Relaxed structures: P-1 HfZrO4(001) [baddeleyite (001)] on F-43m ZnS(110)

3 cells of HfZrO4(001) on 4 of ZnS(110), with [010] along [001]; the film is strained by +3.4% and −1.1% in the plane and −1.3% along its normal. The learned potential PET-MAD placed the film on the substrate, for up to three pairs of terminations. DFT then relaxed up to 6 Å on each side of the interface, with the rest of the substrate held and the rest of the film rigid, and the same atoms of each slab alone.

The interface (24 Hf, 96 O, 40 S, 40 Zn and 24 Zr atoms), relaxed in r2SCAN+rVV10:
224
Lattice="0 5.3705 0 -15.19 0 0 0 0 53.76" pbc="T T F"
S -11.394 4.121 7.304
S -7.597 4.121 7.304
S -3.799 4.121 7.304
S -0.002 4.121 7.304
Zn -13.294 3.067 7.869
Zn -9.497 3.067 7.869
Zn -5.699 3.067 7.869
Zn -1.902 3.067 7.869
Zn -15.188 5.366 9.244
Zn -11.391 5.366 9.244
Zn -7.593 5.366 9.244
Zn -3.796 5.366 9.244
S -13.29 1.343 9.346
S -9.493 1.343 9.346
S -5.695 1.343 9.346
S -1.898 1.343 9.346
S -11.391 4.047 11.203
S -7.594 4.047 11.203
S -3.796 4.047 11.203
S 0.001 4.047 11.203
Zn -13.29 2.696 11.252
Zn -9.493 2.696 11.252
Zn -5.695 2.696 11.252
Zn -1.898 2.696 11.252
Zn -11.393 0 13.123
Zn -7.595 0 13.123
Zn -3.798 0 13.123
Zn 0 0 13.123
S -13.291 1.343 13.123
S -9.494 1.343 13.123
S -5.696 1.343 13.123
S -1.899 1.343 13.123
Zn -13.291 2.685 15.021
Zn -9.494 2.685 15.021
Zn -5.696 2.685 15.021
Zn -1.899 2.685 15.021
S -11.393 4.028 15.021
S -7.595 4.028 15.021
S -3.798 4.028 15.021
S 0 4.028 15.021
Zn -11.393 0 16.92
Zn -7.595 0 16.92
Zn -3.798 0 16.92
Zn 0 0 16.92
S -13.291 1.343 16.92
S -9.494 1.343 16.92
S -5.696 1.343 16.92
S -1.899 1.343 16.92
Zn -13.291 2.685 18.819
Zn -9.494 2.685 18.819
Zn -5.696 2.685 18.819
Zn -1.899 2.685 18.819
S -11.393 4.028 18.819
S -7.595 4.028 18.819
S -3.798 4.028 18.819
S 0 4.028 18.819
Zn -11.357 0.06 20.632
S -13.288 1.317 20.644
Zn -0.039 0.024 20.68
S -1.931 1.325 20.716
Zn -7.566 0.007 20.751
S -9.466 1.396 20.759
S -5.685 1.359 20.77
Zn -3.807 5.311 20.777
Zn -13.31 2.708 22.471
S -0.013 3.956 22.479
S -11.426 4.123 22.542
Zn -9.487 2.864 22.588
Zn -1.831 2.528 22.724
Zn -5.726 2.688 22.735
S -3.746 3.902 22.661
S -7.589 4.121 22.735
Zn -11.488 0.518 23.943
Zn -14.853 5.207 24.314
S -13.371 1.586 24.425
S -1.649 1.093 24.535
Zn -3.691 5.342 24.458
Zn -7.891 0.15 24.644
S -5.714 1.226 24.554
S -9.655 1.684 24.598
O -14.402 4.701 26.171
O -8.905 4.787 26.178
O -4.089 4.748 26.259
O -12.016 2.081 27.001
Zr -0.452 0.911 27.134
Zr -10.362 0.95 27.136
O -7.184 1.943 27.08
Zr -5.417 0.913 27.175
O -2.194 1.952 27.253
Hf -13.188 3.655 27.468
Hf -8.099 3.631 27.589
Hf -3.12 3.673 27.648
O -11.524 4.782 27.701
O -6.443 4.721 27.824
O -1.434 4.726 27.825
O -14.778 2.496 28.314
O -9.709 2.519 28.416
O -4.716 2.516 28.434
O -14.321 5.31 28.703
O -9.258 5.304 28.738
O -4.193 5.307 28.776
O -12.562 3.147 29.49
O -7.489 3.154 29.612
O -2.452 3.203 29.653
Hf -10.758 4.122 29.689
Hf -0.604 4.125 29.717
Hf -5.685 4.116 29.758
Zr -13.6 1.444 30.043
Zr -8.539 1.446 30.093
Zr -3.456 1.455 30.083
O -11.861 0.389 30.296
O -6.792 0.401 30.318
O -1.702 0.416 30.307
O -15.155 2.591 31.034
O -10.119 2.605 31.053
O -5.042 2.589 31.078
O -14.668 5.141 31.289
O -9.62 5.147 31.292
O -4.547 5.148 31.312
O -12.907 2.018 32.051
O -7.843 2.018 32.051
O -2.78 2.018 32.051
Zr -11.163 0.94 32.272
Zr -6.1 0.94 32.272
Zr -1.036 0.94 32.272
Hf -14.04 3.637 32.681
Hf -8.977 3.637 32.681
Hf -3.914 3.637 32.681
O -12.285 4.683 32.904
O -7.222 4.683 32.904
O -2.159 4.683 32.904
O -10.517 2.482 33.661
O -5.454 2.482 33.661
O -0.391 2.482 33.661
O -15.096 5.245 33.865
O -10.033 5.245 33.865
O -4.97 5.245 33.865
O -13.327 3.038 34.62
O -8.264 3.038 34.62
O -3.2 3.038 34.62
Hf -11.573 4.086 34.843
Hf -6.509 4.086 34.843
Hf -1.446 4.086 34.843
Zr -14.45 1.412 35.253
Zr -9.386 1.412 35.253
Zr -4.323 1.412 35.253
O -12.707 0.334 35.472
O -7.643 0.334 35.472
O -2.58 0.334 35.472
O -10.947 2.58 36.237
O -5.884 2.58 36.237
O -0.82 2.58 36.237
O -10.459 5.127 36.443
O -5.396 5.127 36.443
O -0.333 5.127 36.443
O -13.76 2.007 37.205
O -8.697 2.007 37.205
O -3.633 2.007 37.205
Zr -12.016 0.928 37.426
Zr -6.953 0.928 37.426
Zr -1.89 0.928 37.426
Hf -14.894 3.625 37.835
Hf -9.83 3.625 37.835
Hf -4.767 3.625 37.835
O -13.139 4.672 38.057
O -8.075 4.672 38.057
O -3.012 4.672 38.057
O -11.37 2.47 38.815
O -6.307 2.47 38.815
O -1.244 2.47 38.815
O -10.886 5.233 39.019
O -5.823 5.233 39.019
O -0.759 5.233 39.019
O -14.18 3.026 39.773
O -9.117 3.026 39.773
O -4.054 3.026 39.773
Hf -12.426 4.075 39.997
Hf -7.363 4.075 39.997
Hf -2.299 4.075 39.997
Zr -10.24 1.401 40.407
Zr -5.176 1.401 40.407
Zr -0.113 1.401 40.407
O -13.56 0.322 40.626
O -8.496 0.322 40.626
O -3.433 0.322 40.626
O -11.778 2.582 41.365
O -6.715 2.582 41.365
O -1.651 2.582 41.365
O -11.314 5.127 41.663
O -6.251 5.127 41.663
O -1.188 5.127 41.663
O -14.577 2.02 42.315
O -9.513 2.02 42.315
O -4.45 2.02 42.315
Zr -12.881 0.891 42.621
Zr -7.818 0.891 42.621
Zr -2.754 0.891 42.621
Hf -10.667 3.58 42.983
Hf -5.604 3.58 42.983
Hf -0.54 3.58 42.983
O -14.008 4.693 43.291
O -8.944 4.693 43.291
O -3.881 4.693 43.291
O -12.125 2.385 43.899
O -7.061 2.385 43.899
O -1.998 2.385 43.899
O -11.745 5.177 44.398
O -6.682 5.177 44.398
O -1.618 5.177 44.398
O -14.851 2.829 44.837
O -9.788 2.829 44.837
O -4.724 2.829 44.837
Hf -13.314 4.042 45.279
Hf -8.25 4.042 45.279
Hf -3.187 4.042 45.279
Zr -10.987 1.44 45.542
Zr -5.924 1.44 45.542
Zr -0.861 1.44 45.542
O -14.44 0.142 46.044
O -9.377 0.142 46.044
O -4.314 0.142 46.044
O -12.204 2.752 46.446
O -7.141 2.752 46.446
O -2.077 2.752 46.446

The strained slab of P-1 HfZrO4(001) [baddeleyite (001)] alone (24 Hf, 96 O and 24 Zr atoms), relaxed in r2SCAN+rVV10:
144
Lattice="0 5.3705 0 -15.19 0 0 0 0 33.6" pbc="T T F"
O -14.263 4.945 6.7
O -9.199 4.945 6.7
O -4.136 4.945 6.7
O -12.046 2.186 7.132
O -6.982 2.186 7.132
O -1.919 2.186 7.132
Zr -10.406 0.892 7.596
Zr -5.343 0.892 7.596
Zr -0.279 0.892 7.596
Hf -13.155 3.668 7.875
Hf -8.092 3.668 7.875
Hf -3.029 3.668 7.875
O -11.614 4.879 8.296
O -6.55 4.879 8.296
O -1.487 4.879 8.296
O -14.727 2.538 8.754
O -9.664 2.538 8.754
O -4.6 2.539 8.754
O -14.348 5.333 9.24
O -9.284 5.333 9.24
O -4.221 5.333 9.24
O -12.475 3.044 9.871
O -7.412 3.044 9.871
O -2.349 3.044 9.871
Hf -10.747 4.139 10.159
Hf -5.683 4.14 10.159
Hf -0.62 4.14 10.159
Zr -13.595 1.458 10.522
Zr -8.532 1.458 10.522
Zr -3.468 1.458 10.522
O -11.896 0.339 10.817
O -6.833 0.339 10.817
O -1.769 0.339 10.817
O -15.166 2.592 11.48
O -10.102 2.592 11.48
O -5.039 2.592 11.48
O -14.691 5.139 11.77
O -9.628 5.139 11.77
O -4.565 5.139 11.77
O -12.915 2.027 12.512
O -7.851 2.027 12.512
O -2.788 2.027 12.512
Zr -11.171 0.948 12.732
Zr -6.107 0.948 12.732
Zr -1.044 0.948 12.732
Hf -14.048 3.645 13.142
Hf -8.985 3.645 13.142
Hf -3.922 3.645 13.142
O -12.293 4.692 13.364
O -7.23 4.692 13.364
O -2.167 4.692 13.364
O -10.525 2.49 14.121
O -5.462 2.49 14.121
O -0.398 2.49 14.121
O -15.104 5.253 14.325
O -10.04 5.253 14.325
O -4.977 5.253 14.325
O -13.335 3.047 15.08
O -8.271 3.047 15.08
O -3.208 3.047 15.08
Hf -11.58 4.095 15.303
Hf -6.517 4.095 15.303
Hf -1.454 4.095 15.303
Zr -14.458 1.421 15.713
Zr -9.394 1.421 15.713
Zr -4.331 1.421 15.713
O -12.714 0.342 15.932
O -7.651 0.342 15.932
O -2.588 0.342 15.932
O -10.955 2.588 16.698
O -5.891 2.588 16.698
O -0.828 2.588 16.698
O -10.467 5.135 16.904
O -5.404 5.135 16.904
O -0.34 5.135 16.904
O -13.768 2.015 17.666
O -8.704 2.015 17.666
O -3.641 2.015 17.666
Zr -12.024 0.937 17.886
Zr -6.961 0.937 17.886
Zr -1.897 0.937 17.886
Hf -14.901 3.634 18.295
Hf -9.838 3.634 18.295
Hf -4.775 3.634 18.295
O -13.146 4.68 18.518
O -8.083 4.68 18.518
O -3.02 4.68 18.518
O -11.378 2.479 19.275
O -6.315 2.479 19.275
O -1.252 2.479 19.275
O -10.894 5.242 19.479
O -5.83 5.242 19.479
O -0.767 5.242 19.479
O -14.188 3.035 20.234
O -9.125 3.035 20.234
O -4.061 3.035 20.234
Hf -12.434 4.083 20.457
Hf -7.37 4.083 20.457
Hf -2.307 4.083 20.457
Zr -10.247 1.409 20.867
Zr -5.184 1.409 20.867
Zr -0.121 1.409 20.867
O -13.568 0.331 21.086
O -8.504 0.331 21.086
O -3.441 0.331 21.086
O -11.786 2.59 21.826
O -6.722 2.59 21.826
O -1.659 2.59 21.826
O -11.322 5.136 22.123
O -6.259 5.136 22.123
O -1.196 5.136 22.123
O -14.584 2.028 22.775
O -9.521 2.028 22.775
O -4.458 2.028 22.775
Zr -12.889 0.899 23.081
Zr -7.825 0.899 23.081
Zr -2.762 0.899 23.081
Hf -10.675 3.589 23.444
Hf -5.612 3.589 23.444
Hf -0.548 3.589 23.444
O -14.015 4.702 23.751
O -8.952 4.702 23.751
O -3.889 4.702 23.751
O -12.132 2.394 24.359
O -7.069 2.394 24.359
O -2.006 2.394 24.359
O -11.753 5.185 24.858
O -6.689 5.185 24.858
O -1.626 5.185 24.858
O -14.859 2.837 25.297
O -9.796 2.837 25.297
O -4.732 2.837 25.297
Hf -13.321 4.051 25.739
Hf -8.258 4.051 25.739
Hf -3.195 4.051 25.739
Zr -10.995 1.449 26.003
Zr -5.932 1.449 26.003
Zr -0.868 1.449 26.003
O -14.448 0.15 26.504
O -9.385 0.15 26.504
O -4.321 0.15 26.504
O -12.212 2.76 26.907
O -7.148 2.76 26.907
O -2.085 2.76 26.907

The interface (24 Hf, 96 O, 40 S, 40 Zn and 24 Zr atoms), relaxed in r2SCAN+rVV10:
224
Lattice="0 5.3705 0 -15.19 0 0 0 0 53.76" pbc="T T F"
S -11.394 4.121 7.339
S -7.597 4.121 7.339
S -3.799 4.121 7.339
S -0.002 4.121 7.339
Zn -13.294 3.067 7.904
Zn -9.497 3.067 7.904
Zn -5.699 3.067 7.904
Zn -1.902 3.067 7.904
Zn -15.188 5.366 9.28
Zn -11.391 5.366 9.28
Zn -7.593 5.366 9.28
Zn -3.796 5.366 9.28
S -13.29 1.343 9.381
S -9.493 1.343 9.381
S -5.695 1.343 9.381
S -1.898 1.343 9.381
S -11.391 4.047 11.238
S -7.594 4.047 11.238
S -3.796 4.047 11.238
S 0.001 4.047 11.238
Zn -13.29 2.696 11.287
Zn -9.493 2.696 11.287
Zn -5.695 2.696 11.287
Zn -1.898 2.696 11.287
Zn -11.393 0 13.158
Zn -7.595 0 13.158
Zn -3.798 0 13.158
Zn 0 0 13.158
S -13.291 1.343 13.158
S -9.494 1.343 13.158
S -5.696 1.343 13.158
S -1.899 1.343 13.158
Zn -13.291 2.685 15.057
Zn -9.494 2.685 15.057
Zn -5.696 2.685 15.057
Zn -1.899 2.685 15.057
S -11.393 4.028 15.057
S -7.595 4.028 15.057
S -3.798 4.028 15.057
S 0 4.028 15.057
Zn -11.393 0 16.955
Zn -7.595 0 16.955
Zn -3.798 0 16.955
Zn 0 0 16.955
S -13.291 1.343 16.955
S -9.494 1.343 16.955
S -5.696 1.343 16.955
S -1.899 1.343 16.955
Zn -13.291 2.685 18.854
Zn -9.494 2.685 18.854
Zn -5.696 2.685 18.854
Zn -1.899 2.685 18.854
S -11.393 4.028 18.854
S -7.595 4.028 18.854
S -3.798 4.028 18.854
S 0 4.028 18.854
Zn -3.838 0.037 20.697
Zn -15.146 0.055 20.672
S -5.734 1.323 20.744
S -1.889 1.316 20.679
S -13.263 1.399 20.808
S -9.49 1.353 20.807
Zn -7.61 5.31 20.806
Zn -11.368 5.366 20.796
Zn -1.925 2.736 22.48
S -3.825 3.968 22.489
S -0.03 4.131 22.597
Zn -5.632 2.524 22.747
Zn -13.287 2.851 22.656
S -7.545 3.889 22.676
Zn -9.519 2.671 22.777
S -11.385 4.104 22.783
Zn -0.119 0.547 23.983
Zn -3.477 5.231 24.31
S -2.006 1.622 24.439
Zn -7.476 5.312 24.479
S -5.465 1.109 24.58
S -9.487 1.201 24.597
Zn -11.688 0.134 24.7
S -13.455 1.661 24.678
O -3.061 4.622 26.138
O -7.948 4.587 26.221
O -12.776 4.66 26.155
O -0.66 1.809 26.99
Hf -14.176 0.685 27.135
O -11.047 1.673 27.057
Hf -9.255 0.666 27.17
Hf -4.309 0.659 27.166
O -6.098 1.643 27.341
Zr -1.841 3.379 27.364
Zr -11.97 3.373 27.509
Zr -6.999 3.413 27.589
O -0.187 4.531 27.652
O -5.291 4.436 27.772
O -10.311 4.473 27.765
O -3.45 2.255 28.255
O -13.568 2.252 28.387
O -8.606 2.258 28.403
O -13.13 5.083 28.72
O -8.078 5.091 28.744
O -3.034 5.116 28.689
O -1.268 2.909 29.442
O -11.386 2.918 29.568
O -6.376 2.999 29.645
Zr -14.655 3.889 29.658
Zr -9.58 3.883 29.727
Zr -4.505 3.89 29.69
Hf -7.331 1.223 30.042
Hf -2.288 1.212 30.01
Hf -12.417 1.212 30.063
O -10.678 0.185 30.284
O -5.581 0.212 30.267
O -0.558 0.171 30.263
O -8.917 2.335 31.043
O -3.839 2.333 30.994
O -13.994 2.35 31.019
O -13.497 4.947 31.259
O -3.355 4.937 31.258
O -8.422 4.95 31.276
O -11.705 1.787 32.003
O -6.642 1.787 32.003
O -1.578 1.787 32.003
Hf -15.014 0.739 32.227
Hf -9.951 0.739 32.227
Hf -4.887 0.739 32.227
Zr -12.828 3.413 32.637
Zr -7.764 3.413 32.637
Zr -2.701 3.413 32.637
O -11.085 4.491 32.856
O -6.021 4.491 32.856
O -0.958 4.491 32.856
O -14.388 2.245 33.621
O -9.325 2.245 33.621
O -4.261 2.245 33.621
O -13.9 5.069 33.827
O -8.837 5.069 33.827
O -3.774 5.069 33.827
O -12.138 2.818 34.589
O -7.075 2.818 34.589
O -2.011 2.818 34.589
Zr -10.394 3.897 34.81
Zr -5.331 3.897 34.81
Zr -0.268 3.897 34.81
Hf -13.272 1.2 35.219
Hf -8.208 1.2 35.219
Hf -3.145 1.2 35.219
O -11.517 0.153 35.441
O -6.453 0.153 35.441
O -1.39 0.153 35.441
O -14.812 2.354 36.199
O -9.748 2.354 36.199
O -4.685 2.354 36.199
O -14.327 4.962 36.403
O -9.264 4.962 36.403
O -4.201 4.962 36.403
O -12.558 1.798 37.157
O -7.495 1.798 37.157
O -2.432 1.798 37.157
Hf -10.804 0.75 37.381
Hf -5.74 0.75 37.381
Hf -0.677 0.75 37.381
Zr -13.681 3.424 37.791
Zr -8.618 3.424 37.791
Zr -3.554 3.424 37.791
O -11.938 4.503 38.01
O -6.874 4.503 38.01
O -1.811 4.503 38.01
O -10.178 2.257 38.775
O -5.115 2.257 38.775
O -0.051 2.257 38.775
O -14.754 5.08 38.981
O -9.69 5.08 38.981
O -4.627 5.08 38.981
O -12.991 2.83 39.743
O -7.928 2.83 39.743
O -2.865 2.83 39.743
Zr -11.248 3.908 39.964
Zr -6.184 3.908 39.964
Zr -1.121 3.908 39.964
Hf -14.125 1.211 40.373
Hf -9.062 1.211 40.373
Hf -3.998 1.211 40.373
O -12.37 0.165 40.595
O -7.307 0.165 40.595
O -2.243 0.165 40.595
O -10.573 2.397 41.321
O -5.51 2.397 41.321
O -0.446 2.397 41.321
O -15.175 4.996 41.625
O -10.112 4.996 41.625
O -5.048 4.996 41.625
O -13.356 1.856 42.264
O -8.293 1.856 42.264
O -3.23 1.856 42.264
Hf -11.666 0.743 42.576
Hf -6.603 0.743 42.576
Hf -1.54 0.743 42.576
Zr -14.496 3.42 42.937
Zr -9.433 3.42 42.937
Zr -4.37 3.42 42.937
O -12.798 4.569 43.26
O -7.735 4.569 43.26
O -2.672 4.569 43.26
O -10.899 2.215 43.849
O -5.836 2.215 43.849
O -0.772 2.215 43.849
O -10.564 5.062 44.376
O -5.5 5.062 44.376
O -0.437 5.062 44.376
O -13.632 2.671 44.799
O -8.568 2.671 44.799
O -3.505 2.671 44.799
Zr -12.126 3.921 45.294
Zr -7.063 3.921 45.294
Zr -2 3.921 45.294
Hf -14.858 1.302 45.48
Hf -9.794 1.302 45.48
Hf -4.731 1.302 45.48
O -13.293 0.011 46.033
O -8.229 0.011 46.033
O -3.166 0.011 46.033
O -11.001 2.591 46.412
O -5.938 2.591 46.412
O -0.875 2.591 46.412

The strained slab of P-1 HfZrO4(001) [baddeleyite (001)] alone (24 Hf, 96 O and 24 Zr atoms), relaxed in r2SCAN+rVV10:
144
Lattice="0 5.3705 0 -15.19 0 0 0 0 33.6" pbc="T T F"
O -13.075 4.73 6.69
O -8.012 4.729 6.69
O -2.949 4.729 6.69
O -10.803 1.936 7.117
O -5.74 1.936 7.117
O -0.677 1.936 7.117
Hf -14.269 0.643 7.627
Hf -9.206 0.643 7.626
Hf -4.142 0.643 7.626
Zr -11.957 3.413 7.828
Zr -6.894 3.413 7.828
Zr -1.831 3.413 7.828
O -10.432 4.647 8.294
O -5.368 4.647 8.294
O -0.305 4.647 8.294
O -13.524 2.272 8.745
O -8.46 2.272 8.745
O -3.397 2.272 8.745
O -13.17 5.116 9.245
O -8.107 5.116 9.245
O -3.043 5.116 9.245
O -11.296 2.789 9.869
O -6.232 2.789 9.869
O -1.169 2.789 9.869
Zr -14.645 3.908 10.167
Zr -9.581 3.908 10.167
Zr -4.518 3.908 10.167
Hf -12.413 1.22 10.53
Hf -7.35 1.22 10.53
Hf -2.287 1.22 10.53
O -10.721 0.118 10.827
O -5.657 0.118 10.827
O -0.594 0.118 10.827
O -13.975 2.335 11.481
O -8.912 2.335 11.481
O -3.849 2.335 11.481
O -13.504 4.936 11.774
O -8.44 4.936 11.774
O -3.377 4.936 11.774
O -11.713 1.795 12.504
O -6.65 1.795 12.504
O -1.587 1.795 12.504
Hf -15.022 0.747 12.728
Hf -9.959 0.747 12.728
Hf -4.896 0.747 12.728
Zr -12.836 3.421 13.138
Zr -7.773 3.421 13.138
Zr -2.709 3.421 13.138
O -11.093 4.5 13.357
O -6.029 4.5 13.357
O -0.966 4.5 13.357
O -14.397 2.253 14.122
O -9.333 2.253 14.122
O -4.27 2.253 14.122
O -13.909 5.077 14.328
O -8.845 5.077 14.328
O -3.782 5.077 14.328
O -12.146 2.826 15.09
O -7.083 2.826 15.09
O -2.02 2.826 15.09
Zr -10.402 3.905 15.311
Zr -5.339 3.905 15.311
Zr -0.276 3.905 15.311
Hf -13.28 1.208 15.72
Hf -8.217 1.208 15.72
Hf -3.153 1.208 15.72
O -11.525 0.162 15.942
O -6.462 0.162 15.942
O -1.398 0.162 15.942
O -14.82 2.363 16.7
O -9.757 2.363 16.7
O -4.693 2.363 16.7
O -14.336 4.971 16.904
O -9.272 4.971 16.904
O -4.209 4.971 16.904
O -12.566 1.807 17.658
O -7.503 1.807 17.658
O -2.44 1.807 17.658
Hf -10.812 0.758 17.882
Hf -5.749 0.758 17.882
Hf -0.685 0.758 17.882
Zr -13.689 3.433 18.292
Zr -8.626 3.433 18.292
Zr -3.563 3.433 18.292
O -11.946 4.511 18.511
O -6.883 4.511 18.511
O -1.819 4.511 18.511
O -10.186 2.265 19.276
O -5.123 2.265 19.276
O -0.06 2.265 19.276
O -14.762 5.088 19.482
O -9.699 5.088 19.482
O -4.635 5.088 19.482
O -12.999 2.838 20.244
O -7.936 2.838 20.244
O -2.873 2.838 20.244
Zr -11.256 3.917 20.465
Zr -6.192 3.917 20.465
Zr -1.129 3.917 20.465
Hf -14.133 1.22 20.874
Hf -9.07 1.22 20.874
Hf -4.007 1.22 20.874
O -12.378 0.173 21.096
O -7.315 0.173 21.096
O -2.251 0.173 21.096
O -10.581 2.405 21.822
O -5.518 2.405 21.822
O -0.455 2.405 21.822
O -15.183 5.005 22.126
O -10.12 5.005 22.126
O -5.057 5.005 22.126
O -13.365 1.864 22.765
O -8.301 1.864 22.765
O -3.238 1.864 22.765
Hf -11.675 0.751 23.077
Hf -6.611 0.751 23.077
Hf -1.548 0.751 23.077
Zr -14.505 3.429 23.438
Zr -9.441 3.429 23.438
Zr -4.378 3.429 23.438
O -12.807 4.578 23.761
O -7.743 4.578 23.761
O -2.68 4.578 23.761
O -10.907 2.223 24.35
O -5.844 2.223 24.35
O -0.781 2.223 24.35
O -10.572 5.07 24.877
O -5.509 5.07 24.877
O -0.445 5.07 24.877
O -13.64 2.68 25.3
O -8.577 2.68 25.3
O -3.513 2.68 25.3
Zr -12.135 3.93 25.795
Zr -7.071 3.93 25.795
Zr -2.008 3.93 25.795
Hf -14.866 1.31 25.981
Hf -9.803 1.31 25.981
Hf -4.739 1.31 25.981
O -13.301 0.02 26.534
O -8.238 0.02 26.534
O -3.175 0.02 26.534
O -11.009 2.599 26.913
O -5.946 2.599 26.913
O -0.883 2.599 26.913
